Relaxed surfaces of Zr2N2S2AgNa (Pm)

Miller indices refer to the conventional cell with roughly a = 3.6 Å, b = 4.2 Å, c = 9.4 Å, beta = 90.5°. A slab's termination, or an adsorbate's site, needn't be the most stable one. Unless it was free, the lattice is the bulk crystal's, which may come from another functional.

A (001) slab (4 Ag, 8 N, 4 Na, 8 S and 8 Zr atoms), relaxed in r2SCAN with the first 10 atoms held:
32
Lattice="5.4971 0 0 0.8817 5.4259 0 0 0 31.266" pbc="T T F"
Zr 4.351 1.347 11.956
Zr 2.043 4.06 11.956
S 3.197 2.704 13.979
S 0.889 5.417 13.979
Na 0.441 2.712 14.627
Na 3.631 5.425 14.627
Ag 5.461 0.043 16.639
Ag 3.153 2.756 16.639
S 0.496 2.648 17.341
S 3.686 5.361 17.341
Ag 3.364 2.507 7.707
Ag 1.587 4.597 7.941
S 2.905 0.088 8.161
S 5.826 2.573 8.161
Zr 1.605 1.348 10.21
Zr 4.791 4.058 10.21
N 0.89 5.416 10.734
N 3.195 2.707 10.757
N 0.447 2.707 11.434
N 3.635 5.419 11.434
Zr 1.649 1.293 19.363
Zr 4.838 4.006 19.363
N 3.245 2.647 19.886
N 0.937 5.36 19.886
N 0.496 2.648 20.59
N 3.686 5.361 20.59
Zr 4.398 1.292 21.101
Zr 2.091 4.005 21.101
S 3.245 2.647 23.13
S 0.938 5.36 23.13
Na 0.497 2.647 23.713
Na 3.687 5.36 23.713
